Relaxed structures from a DFT study of an O vacancy near the interface of amorphous SiO2 on amorphous InGaZnO4 (model 2)

They can include metastable forms and reference structures, such as a clean host or a free molecule. Learned potentials proposed many of the starting structures, and made any amorphous part.

A periodic cell (Ga20In20O149Si35Zn20, charge +2), relaxed in r2SCAN:
244
Lattice="11 0 0 0 11 0 0 0 26.7144" pbc="T T T"
O 4.895 3.037 0.022
In 0.04 8.972 0.001
O 3.43 9.082 0.035
O 7.141 1.485 0.209
In 8.476 5.895 0.189
Zn 9.119 1.156 0.277
O 7.3 4.034 0.608
Zn 10.726 3.578 0.691
O 6.794 7.081 0.731
O 6.775 9.616 1.036
O 9.837 10.502 0.976
Ga 2.556 10.548 1.051
Zn 2.687 7.586 1.219
O 9.73 7.726 1.189
Zn 6.043 0.411 1.339
O 4.014 6.323 1.726
O 4.247 0.014 1.792
Zn 2.357 2.561 1.785
O 1.46 9.172 1.765
O 9.589 2.414 1.862
O 1.644 0.845 2.144
O 1.05 4.096 2.073
O 9.13 5.324 2.165
In 8.539 9.206 2.234
Zn 10.732 6.545 2.368
Zn 10.607 0.705 2.464
In 7.921 3.434 2.626
In 5.79 6.696 2.591
O 3.601 3.365 2.934
O 1.506 6.847 2.932
O 6.585 1.896 3.228
In 2.88 5.272 3.192
O 7.527 7.643 3.477
Ga 4.541 10.245 3.465
O 8.947 10.795 3.525
Ga 1.639 8.593 3.627
O 6.779 5.068 3.664
O 3.527 8.748 3.743
In 0.073 3.601 3.837
O 6.34 10.177 3.81
Ga 8.526 5.978 3.894
Zn 4.825 2.382 4.015
Zn 1.931 0.809 4.279
O 0.187 1.623 4.269
Ga 7.364 0.64 4.422
O 4.463 6.265 4.449
O 3.865 0.627 4.495
O 9.155 4.066 4.453
O 10.102 6.74 4.461
O 0.917 9.999 4.613
O 1.569 4.639 5.097
Zn 6.889 8.676 5.136
Zn 10.084 0.093 5.151
Ga 5.747 5.148 5.346
Ga 3.722 7.707 5.49
O 8.617 1.353 5.626
O 4.598 3.626 5.593
O 1.801 7.773 5.57
O 5.03 9.005 6.008
Ga 2.793 3.601 6.13
In 0.278 6.328 6.148
O 8.308 9.582 6.127
O 6.164 0.981 6.243
O 6.672 6.747 6.156
O 2.381 1.786 6.295
In 9.024 3.244 6.445
In 4.301 0.068 6.52
O 7.043 4.24 6.453
Ga 1.095 9.467 6.467
O 10.985 10.961 6.928
O 3.982 6.673 7.09
O 9.556 5.323 7.182
Zn 7.85 0.387 7.277
Zn 6.137 2.692 7.282
O 2.688 9.88 7.287
Ga 0.893 1.479 7.406
O 10.888 3.019 7.421
Ga 7.734 5.808 7.368
Zn 5.571 7.757 7.522
O 10.881 8.306 7.472
Ga 9.071 8.839 7.587
O 2.845 4.078 7.897
O 8.036 2.261 8.151
O 1.091 6.088 8.23
Ga 2.986 5.893 8.393
O 8.205 7.432 8.423
O 4.434 0.592 8.617
Zn 10.961 4.517 8.664
O 8.399 10.139 8.799
Zn 3.354 2.466 8.868
O 1.666 1.425 9.082
O 5.442 3.037 9.055
O 7.17 5.276 9.119
O 5.418 8.71 9.117
In 3.536 9.697 9.191
Ga 0.669 7.798 9.258
O 2.584 7.744 9.652
Ga 8.594 2.688 9.831
O 4.092 5.655 9.91
Ga 8.715 6.168 9.864
Ga 5.648 4.629 9.959
O 0.526 9.558 10.049
Zn 9.887 10.586 10.001
O 9.964 1.514 10.157
O 9.483 4.373 10.192
In 7.118 8.962 10.235
O 10.335 7.058 10.287
In 5.282 1.305 10.45
Ga 0.696 2.017 10.495
O 3.683 2.593 10.857
O 1.071 3.817 10.874
O 3.497 10.574 11.102
O 7.385 2.11 11.17
Ga 3.64 7.065 11.184
O 7.888 7.137 11.237
O 6.122 10.578 11.358
O 8.773 9.766 11.544
Ga 2.787 3.922 11.649
O 5.935 4.702 11.802
In 1.561 10.12 11.774
O 5.257 7.764 11.917
Zn 10.606 4.632 11.958
O 0.853 1.087 12.052
O 2.936 5.683 12.319
In 9.664 7.935 12.272
O 2.678 8.312 12.427
In 7.695 0.378 12.453
Zn 6.92 3.338 12.73
In 4.498 9.594 12.685
In 6.689 6.385 12.799
O 10.757 6.273 12.915
Zn 1.469 6.97 13.195
O 0.177 9.164 13.297
O 2.76 3.331 13.426
O 6.171 1.782 13.563
O 10.432 3.288 13.612
O 8.131 4.582 13.657
In 1.195 1.963 13.87
O 8.14 7.568 13.909
O 2.168 10.779 13.918
O 8.611 0.433 14.253
In 3.487 5.001 14.321
O 5.491 10.405 14.264
O 5.297 6.141 14.476
Si 0.98 9.892 14.522
Si 9.304 3.938 14.597
Si 5.58 0.913 14.8
O 2.162 6.397 15.132
O 10.976 10.957 15.264
O 4.176 1.466 15.416
Si 9.393 10.725 15.398
Si 8.094 7.913 15.484
O 3.965 8.242 15.511
O 8.53 2.846 15.575
O 10.035 4.872 15.732
Si 5.217 7.232 15.705
O 1.367 8.831 15.663
O 1.68 2.471 15.781
O 8.975 9.241 15.77
O 6.533 8.108 15.886
Si 2.485 7.737 15.985
O 6.589 1.041 16.108
Si 3.173 2.353 16.289
O 3.914 3.901 16.318
Si 7.887 1.819 16.592
O 8.618 6.837 16.551
O 9.108 0.618 16.895
O 4.831 6.306 16.982
Si 9.579 5.658 17.062
Si 4.792 4.766 17.431
O 6.296 4.249 17.516
O 2.507 7.628 17.592
O 3.023 1.818 17.835
O 0.493 0.809 18.006
O 10.797 6.266 17.955
O 7.763 2.326 18.11
O 8.774 4.75 18.141
Si 9.979 0.369 18.39
Si 7.498 3.868 18.543
Si 1.644 1.753 18.682
O 9.579 9.826 18.697
O 4.091 4.609 18.853
O 1.195 3.195 19.224
Si 2.609 7.86 19.156
O 2.89 9.45 19.534
Si 10.902 6.578 19.55
O 9.654 1.269 19.692
O 3.811 7.053 19.828
O 1.216 7.487 19.833
O 2.062 0.927 20.058
O 7.142 3.986 20.095
O 9.704 7.538 20.055
Si 3.926 5.482 20.212
Si 9.322 9.091 20.178
O 0.008 5.198 20.394
Si 2.851 10.668 20.499
Si 1.197 4.11 20.593
O 2.561 4.933 20.833
O 7.842 9.12 20.839
O 10.162 10.146 21.131
Si 9.491 0.666 21.216
O 5.188 5.367 21.169
O 7.896 0.577 21.497
Si 6.487 4.467 21.509
O 3.577 10.804 21.844
O 1.113 3.138 21.861
Si 7.469 10.111 22.104
O 10.239 1.48 22.339
O 5.939 3.16 22.292
O 7.514 5.328 22.362
O 5.897 9.892 22.375
Si 0.351 2.384 23.067
Si 4.661 10.621 23.093
O 8.272 7.697 23.316
O 9.831 5.775 23.536
O 8.308 10.123 23.496
O 5.128 1.05 23.626
Si 8.244 6.098 23.598
Si 5.464 2.634 23.734
O 1.305 1.475 24.019
O 10.646 3.438 24.019
O 3.842 9.773 24.157
O 4.083 3.328 24.263
Si 8.867 8.828 24.334
O 1.257 5.529 24.368
Si 10.749 4.956 24.548
O 10.41 8.893 24.737
O 6.635 2.928 24.815
O 3.315 7.255 24.794
O 7.638 5.76 25.023
Si 3.996 8.636 25.322
Si 2.229 6.229 25.457
O 5.594 8.48 25.479
Si 1.223 1.37 25.66
Si 3.619 3.482 25.814
O 8.119 8.662 25.771
O 3.06 4.957 26.107
O 10.27 4.964 26.111
O 1.559 10.883 26.181
O 10.832 1.926 26.253
O 2.428 2.412 26.261
Si 6.518 2.931 26.442
O 1.376 7.059 26.551
Si 6.746 8.47 26.59

A periodic cell (Ga20In20O149Si35Zn20, charge +1, net moment 1 μB), relaxed in r2SCAN:
244
Lattice="11 0 0 0 11 0 0 0 26.7144" pbc="T T T"
O 6.979 1.496 0.141
In 8.375 5.907 0.149
In 0.006 9.037 0.065
O 3.446 9.108 0.1
Zn 8.979 1.138 0.247
O 7.194 4.03 0.503
Zn 10.645 3.546 0.641
O 6.655 7.07 0.695
O 6.799 9.651 0.957
O 9.749 10.527 0.978
Ga 2.532 10.558 1.117
O 9.678 7.742 1.19
Zn 2.654 7.606 1.264
Zn 6.043 0.432 1.447
O 3.934 6.267 1.673
O 4.213 0.037 1.821
O 9.471 2.396 1.767
Zn 2.29 2.569 1.783
O 1.421 9.194 1.812
O 0.957 4.074 2.026
O 1.579 0.864 2.146
O 9.03 5.319 2.097
In 8.483 9.196 2.255
Zn 10.662 6.54 2.355
Zn 10.519 0.732 2.457
In 7.832 3.432 2.559
In 5.698 6.669 2.574
O 3.57 3.37 2.88
O 1.448 6.839 2.916
O 6.521 1.854 3.166
In 2.82 5.261 3.19
O 7.45 7.619 3.445
Ga 4.487 10.229 3.481
O 8.889 10.796 3.521
O 6.699 5.038 3.625
Ga 1.574 8.581 3.65
O 3.476 8.724 3.711
In 0.026 3.626 3.84
O 6.298 10.165 3.759
Ga 8.449 5.953 3.858
Zn 4.756 2.368 3.989
O 0.107 1.635 4.236
Zn 1.858 0.82 4.293
Ga 7.301 0.633 4.426
O 9.073 4.051 4.388
O 4.413 6.257 4.412
O 10.04 6.714 4.404
O 3.802 0.62 4.49
O 0.857 10.009 4.621
Zn 10.036 0.085 5.147
O 1.536 4.637 5.072
Zn 6.839 8.652 5.114
Ga 5.685 5.131 5.33
Ga 3.675 7.699 5.465
O 1.751 7.773 5.541
O 8.574 1.345 5.606
O 4.534 3.612 5.56
O 4.987 8.999 5.974
Ga 2.742 3.598 6.137
In 0.218 6.33 6.113
O 6.627 6.724 6.129
O 8.262 9.56 6.092
O 6.13 0.966 6.193
O 2.312 1.783 6.277
In 8.977 3.238 6.401
O 6.984 4.218 6.426
In 4.254 0.071 6.507
Ga 1.038 9.472 6.471
O 10.93 10.964 6.939
O 3.945 6.641 7.03
O 9.502 5.305 7.124
Zn 7.819 0.374 7.262
Zn 6.101 2.67 7.276
O 2.645 9.871 7.258
Ga 0.848 1.474 7.421
O 10.835 3.003 7.396
Ga 7.683 5.78 7.353
O 10.825 8.293 7.438
Zn 5.524 7.731 7.496
Ga 9.009 8.813 7.561
O 2.794 4.083 7.901
O 8.012 2.246 8.115
O 1.04 6.074 8.182
Ga 2.95 5.916 8.373
O 8.161 7.399 8.402
O 4.395 0.586 8.58
Zn 10.918 4.514 8.605
O 8.354 10.121 8.766
Zn 3.315 2.484 8.893
O 5.38 3.028 9.03
O 1.624 1.438 9.098
O 7.174 5.212 9.111
O 5.384 8.672 9.097
Ga 0.642 7.778 9.219
In 3.512 9.672 9.154
O 2.56 7.698 9.552
Ga 8.587 2.688 9.784
O 4.149 5.707 9.829
Ga 8.695 6.154 9.846
Zn 9.872 10.54 9.936
Ga 5.633 4.605 9.959
O 0.538 9.557 9.986
O 9.495 4.363 10.148
O 9.918 1.474 10.204
In 7.071 8.925 10.244
O 10.317 7.05 10.268
In 5.255 1.273 10.423
Ga 0.653 1.973 10.54
O 3.677 2.582 10.886
O 1.031 3.756 10.946
O 7.35 2.157 11.087
Ga 3.679 7.052 11.119
O 3.517 10.565 11.052
O 7.866 7.097 11.229
O 6.135 10.574 11.327
O 8.787 9.711 11.482
Ga 2.736 3.847 11.711
In 1.581 10.091 11.712
O 5.872 4.708 11.817
Zn 10.57 4.667 11.913
O 5.261 7.775 11.947
O 0.886 1.057 12.113
O 2.937 5.652 12.235
In 7.762 0.406 12.322
In 9.634 7.923 12.267
O 2.686 8.245 12.275
Zn 6.926 3.35 12.678
In 4.452 9.622 12.719
In 6.673 6.386 12.819
O 10.727 6.266 12.911
Zn 1.424 7.027 13.108
O 0.29 9.043 13.295
O 6.312 1.731 13.484
O 2.643 3.387 13.523
O 8.074 4.688 13.609
O 10.347 3.403 13.65
O 2.442 10.491 13.791
O 8.924 0.633 13.931
In 0.967 2.059 13.898
O 8.111 7.568 13.917
In 3.493 5.129 14.211
O 5.613 10.361 14.254
Si 1.138 9.844 14.451
Si 9.199 4.052 14.613
O 5.322 6.155 14.588
Si 5.718 0.891 14.732
O 0.163 0.034 15.014
O 4.259 1.511 15.127
O 2.164 6.486 15.084
Si 9.529 10.908 15.192
O 8.349 3.012 15.542
Si 8.152 8.051 15.451
O 8.978 9.427 15.478
O 1.437 8.921 15.741
O 1.704 2.317 15.781
O 9.934 4.965 15.784
O 4.032 8.195 15.755
Si 5.284 7.181 15.864
Si 3.257 2.366 15.996
Si 2.486 7.753 16.035
O 6.612 8.046 16.02
O 6.641 1.087 16.083
O 3.917 3.965 16.139
Si 8.03 1.788 16.532
O 9.247 0.733 16.558
O 8.878 7.154 16.581
Si 9.509 5.786 17.102
O 4.944 6.175 17.16
Si 4.758 4.603 17.388
O 3.474 1.964 17.568
O 2.39 7.521 17.632
O 6.113 3.898 17.754
O 8.017 2.313 18.078
O 8.469 4.969 18.053
O 10.694 6.204 18.157
Si 7.535 3.764 18.547
O 3.843 4.22 18.837
Si 3.026 2.534 18.956
Si 2.568 7.936 19.16
O 9.838 9.674 19.198
O 1.587 3.138 19.328
O 3.124 9.449 19.45
Si 10.936 6.569 19.709
O 3.587 6.835 19.777
O 1.197 0.011 19.923
O 3.434 1.307 19.935
O 1.14 7.655 19.882
Si 10.635 10.862 19.967
O 7.359 3.808 20.155
Si 3.861 5.335 20.208
O 9.858 1.253 20.259
Si 2.789 10.824 20.279
O 9.691 7.362 20.444
O 0.237 5.166 20.491
Si 9.238 8.891 20.543
Si 1.288 3.967 20.723
O 5.338 5.311 20.736
O 7.729 9.076 21.025
O 2.734 4.639 21.11
Si 6.534 4.44 21.405
O 10.042 10.2 21.498
O 7.68 0.585 21.741
Si 9.256 0.829 21.733
O 0.929 2.829 21.785
O 3.143 10.628 21.821
O 5.809 3.265 22.231
Si 7.187 10.076 22.229
O 7.387 5.457 22.271
O 5.607 9.902 22.308
O 9.902 1.671 22.906
Si 4.308 10.654 22.965
Si 0.386 2.325 23.231
O 4.842 1.123 23.342
O 8.687 7.54 23.31
O 9.667 5.165 23.4
Si 8.265 5.974 23.542
Si 5.264 2.657 23.627
O 8.018 9.941 23.598
O 1.247 1.215 24.018
O 3.902 3.375 24.166
O 0.437 3.565 24.21
O 3.711 9.892 24.228
O 0.992 6.055 24.278
Si 8.868 8.758 24.384
Si 10.787 5 24.539
O 6.441 2.857 24.721
O 3.29 7.346 24.814
O 10.35 9.141 24.788
O 7.582 5.753 24.946
Si 3.96 8.736 25.35
Si 2.101 6.408 25.412
O 5.571 8.591 25.423
Si 1.143 1.287 25.677
Si 3.432 3.527 25.722
O 8.09 8.412 25.756
O 2.753 4.974 25.919
O 10.216 4.98 26.061
O 10.719 1.874 26.159
O 2.331 2.378 26.204
O 1.492 10.835 26.262
Si 6.361 2.941 26.364
O 4.742 3.17 26.633
O 1.323 7.191 26.581
Si 6.689 8.465 26.57

A periodic cell (Ga20In20O149Si35Zn20, charge +1, net moment 1 μB), relaxed in r2SCAN:
244
Lattice="11 0 0 0 11 0 0 0 26.7144" pbc="T T T"
O 6.981 1.446 0.148
In 8.395 5.809 0.112
In 10.991 9.039 0.058
O 3.509 9.101 0.093
Zn 9.015 1.151 0.252
O 7.252 3.95 0.503
Zn 10.701 3.525 0.642
O 6.691 6.936 0.721
O 6.798 9.508 0.924
O 9.748 10.537 0.998
Zn 5.913 0.21 1.07
Ga 2.538 10.535 1.118
Zn 2.672 7.601 1.24
O 9.715 7.785 1.26
O 3.951 6.273 1.688
O 4.219 0.041 1.816
O 9.517 2.401 1.792
Zn 2.332 2.556 1.768
O 1.448 9.177 1.814
O 0.997 4.076 2.039
O 9.057 5.321 2.102
O 1.608 0.852 2.169
In 8.491 9.217 2.268
Zn 10.688 6.555 2.36
Zn 10.548 0.727 2.466
In 7.87 3.434 2.579
In 5.716 6.668 2.591
O 3.547 3.354 2.948
O 1.469 6.838 2.938
In 2.828 5.26 3.186
O 6.577 1.978 3.329
O 7.464 7.636 3.455
Ga 4.542 10.257 3.487
O 8.923 10.81 3.538
O 6.731 5.062 3.639
Ga 1.614 8.587 3.647
O 3.516 8.75 3.719
In 0.046 3.613 3.825
Ga 8.474 5.971 3.85
O 6.345 10.184 3.764
Zn 4.799 2.395 4.02
Zn 1.894 0.825 4.287
O 0.14 1.637 4.261
Ga 7.341 0.663 4.425
O 9.119 4.064 4.407
O 4.425 6.259 4.417
O 10.054 6.728 4.423
O 3.838 0.631 4.499
O 0.894 10.009 4.622
O 1.53 4.642 5.086
Zn 6.868 8.677 5.118
Zn 10.061 0.084 5.161
Ga 5.71 5.14 5.331
Ga 3.703 7.711 5.464
O 1.776 7.775 5.548
O 8.605 1.339 5.644
O 4.55 3.638 5.597
O 5.014 9.011 5.973
Ga 2.751 3.614 6.14
In 0.235 6.334 6.119
O 6.638 6.73 6.124
O 8.294 9.567 6.1
O 6.152 0.966 6.232
O 2.342 1.796 6.29
In 9.005 3.239 6.412
O 7.019 4.222 6.413
In 4.279 0.076 6.518
Ga 1.069 9.475 6.468
O 10.962 10.963 6.939
O 3.963 6.663 7.036
O 9.533 5.305 7.124
Zn 7.832 0.381 7.284
Zn 6.123 2.685 7.266
Ga 7.714 5.789 7.328
O 2.671 9.877 7.264
Ga 0.868 1.478 7.419
O 10.861 3.01 7.41
O 10.849 8.308 7.442
Zn 5.554 7.741 7.492
Ga 9.031 8.83 7.576
O 2.792 4.103 7.903
O 8.022 2.261 8.132
O 1.05 6.087 8.181
Ga 2.956 5.94 8.367
O 8.185 7.397 8.367
O 4.402 0.603 8.593
Zn 10.953 4.511 8.637
O 8.353 10.12 8.784
Zn 3.318 2.493 8.874
O 5.385 3.05 9.009
O 1.641 1.43 9.095
O 7.175 5.234 9.076
O 5.399 8.711 9.07
Ga 0.645 7.798 9.222
In 3.524 9.693 9.169
O 2.558 7.728 9.553
Ga 8.585 2.69 9.807
O 4.145 5.731 9.824
Ga 8.697 6.165 9.82
Ga 5.637 4.631 9.924
O 0.489 9.558 10.024
Zn 9.829 10.564 9.999
O 9.483 4.373 10.148
O 9.937 1.495 10.187
O 10.318 7.05 10.246
In 7.036 8.945 10.281
In 5.265 1.322 10.421
Ga 0.671 1.982 10.53
O 3.675 2.61 10.858
O 1.033 3.786 10.886
O 7.341 2.148 11.104
Ga 3.683 7.064 11.132
O 3.481 10.569 11.06
O 7.869 7.119 11.185
O 6.09 10.608 11.32
O 8.731 9.732 11.517
Ga 2.736 3.883 11.678
In 1.555 10.096 11.729
O 5.896 4.724 11.761
Zn 10.566 4.667 11.909
O 5.28 7.836 11.889
O 0.891 1.078 12.108
In 9.651 7.937 12.242
O 2.97 5.659 12.251
O 2.684 8.245 12.284
In 7.652 0.399 12.411
Zn 6.914 3.374 12.679
In 4.396 9.631 12.746
In 6.682 6.401 12.768
O 10.752 6.283 12.871
Zn 1.455 6.999 13.136
O 0.277 9.063 13.292
O 6.19 1.812 13.498
O 2.626 3.377 13.463
O 10.347 3.447 13.629
O 8.077 4.716 13.553
O 8.159 7.562 13.845
O 2.428 10.484 13.801
O 8.96 0.701 13.882
In 0.958 2.085 13.889
O 5.579 10.445 14.213
In 3.483 5.056 14.26
O 5.295 6.176 14.433
Si 1.124 9.837 14.47
Si 9.181 4.085 14.588
Si 5.615 0.962 14.759
O 0.16 0.042 15.03
O 2.166 6.462 15.072
Si 9.519 10.952 15.157
O 4.163 1.516 15.255
Si 8.163 8.079 15.373
O 8.97 9.465 15.38
O 8.311 3.018 15.46
O 4.025 8.209 15.601
Si 5.301 7.213 15.711
O 1.429 8.888 15.742
O 1.623 2.413 15.766
O 9.866 4.998 15.775
O 6.598 8.127 15.824
Si 2.516 7.738 16.013
O 6.597 1.127 16.062
Si 3.153 2.38 16.141
O 3.85 3.952 16.213
O 9.187 0.76 16.521
Si 7.98 1.839 16.498
O 8.849 7.207 16.536
O 5.079 6.21 16.973
Si 9.414 5.817 17.098
Si 4.67 4.727 17.44
O 2.543 7.49 17.604
O 3.172 1.84 17.675
O 5.949 3.877 17.851
O 7.983 2.383 18.025
O 8.29 5.03 17.962
O 10.584 6.182 18.174
Si 7.421 3.802 18.538
O 3.694 4.808 18.71
Si 10.647 0.313 19.121
Si 2.457 1.843 19.08
Si 2.615 7.908 19.149
O 10.066 9.794 19.25
O 1.622 3.151 19.407
O 2.984 9.479 19.376
O 1.403 0.474 19.546
Si 10.914 6.556 19.717
O 1.2 7.535 19.799
O 3.587 1.165 20.043
O 3.744 7.106 19.952
O 7.363 3.815 20.148
Si 3.89 5.519 20.164
O 9.977 1.237 20.271
Si 2.846 10.743 20.336
O 0.204 5.144 20.494
O 9.792 7.476 20.462
Si 9.453 9.051 20.621
O 5.351 5.327 20.731
Si 1.378 4.062 20.758
O 7.859 9.152 20.952
O 2.743 4.864 21.092
Si 6.523 4.445 21.389
Si 9.513 0.657 21.738
O 7.895 0.588 21.842
O 10.093 10.094 21.75
O 1.142 2.921 21.867
O 3.078 10.456 21.879
O 5.806 3.281 22.247
O 5.663 10.02 22.168
Si 7.277 10.098 22.171
O 7.411 5.436 22.26
O 10.123 1.609 22.871
Si 4.355 10.63 22.925
Si 0.534 2.321 23.238
O 4.745 1.143 23.299
O 9.67 5.029 23.42
O 8.801 7.437 23.352
Si 8.294 5.896 23.533
Si 5.242 2.649 23.608
O 7.863 9.778 23.646
O 1.409 1.235 24.065
O 3.908 3.389 24.203
O 3.873 9.861 24.236
O 0.507 3.522 24.286
O 0.967 6.038 24.291
Si 8.859 8.699 24.374
Si 10.803 4.938 24.544
O 6.413 2.779 24.731
O 3.256 7.339 24.804
O 10.3 9.201 24.82
O 7.583 5.654 24.929
Si 4.003 8.682 25.339
Si 2.08 6.399 25.412
O 5.594 8.403 25.432
Si 1.201 1.285 25.697
Si 3.451 3.542 25.752
O 8.14 8.245 25.772
O 2.749 4.98 25.954
O 10.247 4.949 26.081
O 10.771 1.849 26.198
O 2.373 2.379 26.288
O 1.522 10.819 26.278
Si 6.366 2.903 26.362
O 1.318 7.194 26.59
Si 6.728 8.297 26.55
O 4.766 3.19 26.672

A periodic cell (Ga20In20O149Si35Zn20, charge +2), relaxed in r2SCAN:
244
Lattice="11 0 0 0 11 0 0 0 26.7144" pbc="T T T"
In 8.387 5.908 0.139
In 0.02 9.047 0.066
O 3.468 9.12 0.108
O 7.001 1.512 0.158
Zn 9.003 1.156 0.253
O 7.21 4.039 0.515
Zn 10.666 3.56 0.636
O 6.669 7.065 0.703
O 6.812 9.644 0.954
O 9.763 10.54 0.986
Ga 2.546 10.564 1.119
O 9.697 7.763 1.209
Zn 2.673 7.616 1.259
Zn 6.035 0.415 1.392
O 3.948 6.274 1.679
O 4.226 0.051 1.829
O 9.504 2.415 1.79
Zn 2.314 2.576 1.76
O 1.438 9.201 1.82
O 0.98 4.089 2.027
O 9.05 5.332 2.098
O 1.6 0.874 2.156
Zn 10.683 6.551 2.347
In 8.494 9.209 2.252
Zn 10.543 0.733 2.457
In 7.848 3.441 2.557
In 5.715 6.668 2.573
O 3.561 3.368 2.907
O 1.461 6.846 2.926
O 6.54 1.881 3.189
In 2.827 5.266 3.184
O 7.463 7.627 3.448
Ga 4.507 10.241 3.486
O 8.906 10.8 3.525
O 6.72 5.048 3.628
Ga 1.593 8.59 3.65
O 3.495 8.735 3.719
In 0.032 3.617 3.815
O 6.316 10.174 3.764
Ga 8.468 5.965 3.852
Zn 4.775 2.377 3.994
O 0.125 1.638 4.246
Zn 1.879 0.83 4.289
Ga 7.322 0.644 4.418
O 9.098 4.06 4.392
O 4.427 6.262 4.409
O 10.054 6.721 4.411
O 3.821 0.626 4.498
O 0.877 10.014 4.624
Zn 10.052 0.089 5.149
O 1.529 4.638 5.072
Zn 6.856 8.664 5.112
Ga 5.699 5.138 5.328
Ga 3.692 7.706 5.462
O 1.766 7.776 5.546
O 8.588 1.349 5.607
O 4.543 3.625 5.565
O 5.004 9.005 5.975
Ga 2.748 3.608 6.132
In 0.232 6.336 6.111
O 6.641 6.728 6.125
O 8.278 9.566 6.093
O 6.144 0.973 6.202
O 2.326 1.794 6.278
In 8.993 3.241 6.398
O 7.002 4.222 6.418
In 4.273 0.074 6.51
Ga 1.055 9.479 6.471
O 10.946 10.969 6.939
O 3.961 6.647 7.025
O 9.52 5.31 7.115
Zn 7.834 0.378 7.261
Zn 6.118 2.678 7.271
Ga 7.701 5.784 7.343
O 2.662 9.877 7.259
Ga 0.861 1.481 7.417
O 10.847 3.009 7.396
O 10.838 8.301 7.435
Zn 5.542 7.733 7.491
Ga 9.021 8.819 7.563
O 2.8 4.095 7.895
O 8.026 2.251 8.112
O 1.048 6.08 8.171
Ga 2.96 5.929 8.366
O 8.174 7.4 8.39
O 4.409 0.59 8.581
Zn 10.933 4.518 8.607
O 8.36 10.121 8.767
Zn 3.323 2.495 8.886
O 5.387 3.038 9.019
O 1.639 1.444 9.092
O 7.185 5.217 9.097
O 5.397 8.676 9.088
Ga 0.648 7.785 9.214
In 3.528 9.676 9.153
O 2.566 7.705 9.539
Ga 8.598 2.688 9.782
O 4.159 5.718 9.82
Ga 8.703 6.158 9.838
Ga 5.644 4.615 9.947
Zn 9.868 10.547 9.948
O 0.534 9.561 9.984
O 9.503 4.366 10.139
O 9.934 1.48 10.195
O 10.323 7.054 10.255
In 7.07 8.928 10.25
In 5.27 1.29 10.415
Ga 0.668 1.976 10.534
O 3.691 2.59 10.876
O 1.043 3.765 10.925
O 3.518 10.559 11.046
O 7.354 2.155 11.077
Ga 3.69 7.051 11.118
O 7.871 7.101 11.215
O 6.131 10.586 11.306
O 8.776 9.713 11.482
Ga 2.744 3.848 11.706
In 1.583 10.093 11.704
O 5.892 4.714 11.797
Zn 10.581 4.665 11.909
O 5.273 7.791 11.933
O 0.907 1.066 12.107
O 2.96 5.648 12.234
In 7.737 0.4 12.338
In 9.637 7.926 12.263
O 2.691 8.239 12.262
Zn 6.942 3.358 12.671
In 4.438 9.622 12.727
In 6.68 6.39 12.812
O 10.738 6.272 12.892
Zn 1.435 7.024 13.109
O 0.293 9.049 13.269
O 6.301 1.749 13.47
O 2.64 3.385 13.511
O 10.358 3.419 13.637
O 8.089 4.7 13.583
O 2.455 10.473 13.776
O 8.949 0.658 13.897
In 0.962 2.062 13.898
O 8.12 7.569 13.898
In 3.488 5.117 14.221
O 5.638 10.376 14.22
Si 1.141 9.841 14.436
Si 9.206 4.067 14.601
O 5.319 6.149 14.561
Si 5.72 0.902 14.723
O 0.172 0.038 14.988
O 4.254 1.498 15.124
O 2.163 6.482 15.074
Si 9.534 10.924 15.167
Si 8.156 8.061 15.433
O 8.967 9.446 15.435
O 8.351 3.022 15.515
O 4.032 8.193 15.715
O 1.429 8.911 15.72
O 1.707 2.316 15.773
O 9.934 4.983 15.77
Si 5.284 7.178 15.839
Si 3.259 2.358 16
Si 2.489 7.755 16.024
O 6.612 8.042 15.987
O 6.652 1.098 16.063
O 3.921 3.959 16.128
O 9.256 0.749 16.53
Si 8.039 1.804 16.516
O 8.893 7.177 16.563
Si 9.512 5.804 17.093
O 4.938 6.174 17.131
Si 4.76 4.604 17.381
O 3.475 1.966 17.57
O 2.407 7.54 17.619
O 6.119 3.903 17.737
O 8.464 4.99 18.035
O 8.032 2.331 18.06
O 10.697 6.217 18.148
Si 7.54 3.778 18.536
O 3.851 4.227 18.831
Si 3.035 2.538 18.962
Si 2.582 7.946 19.153
O 9.849 9.691 19.204
O 1.596 3.142 19.332
O 3.135 9.459 19.449
Si 10.945 6.579 19.702
O 3.604 6.843 19.757
O 1.21 0.023 19.93
O 3.45 1.313 19.939
O 1.153 7.659 19.869
Si 10.649 10.875 19.977
O 7.363 3.816 20.143
Si 3.871 5.346 20.203
O 9.871 1.265 20.274
Si 2.802 10.831 20.283
O 9.704 7.373 20.441
O 0.242 5.174 20.481
Si 9.25 8.902 20.546
Si 1.296 3.98 20.721
O 5.345 5.316 20.738
O 7.744 9.084 21.037
O 2.741 4.656 21.104
Si 6.545 4.447 21.399
O 10.057 10.208 21.507
Si 9.274 0.836 21.747
O 7.699 0.591 21.768
O 0.942 2.85 21.795
O 3.155 10.634 21.826
O 5.827 3.273 22.237
Si 7.2 10.08 22.242
O 7.405 5.461 22.264
O 5.619 9.911 22.317
O 9.924 1.676 22.921
Si 4.32 10.663 22.969
Si 0.405 2.337 23.238
O 4.85 1.133 23.35
O 8.714 7.533 23.32
O 9.677 5.152 23.406
Si 8.278 5.969 23.539
Si 5.279 2.665 23.629
O 8.019 9.931 23.618
O 1.269 1.229 24.03
O 3.919 3.387 24.176
O 0.458 3.57 24.23
O 3.727 9.905 24.238
O 0.997 6.066 24.287
Si 8.882 8.753 24.39
Si 10.799 5.004 24.542
O 6.452 2.86 24.732
O 3.296 7.357 24.826
O 10.359 9.151 24.801
O 7.589 5.744 24.943
Si 2.108 6.417 25.418
O 5.584 8.586 25.427
Si 3.973 8.745 25.352
Si 1.162 1.298 25.683
Si 3.449 3.541 25.728
O 8.11 8.386 25.766
O 2.762 4.984 25.931
O 10.229 4.992 26.068
O 10.739 1.885 26.178
O 2.35 2.388 26.226
O 1.504 10.844 26.273
Si 6.374 2.953 26.37
O 4.757 3.185 26.648
O 1.332 7.199 26.594
Si 6.704 8.454 26.568
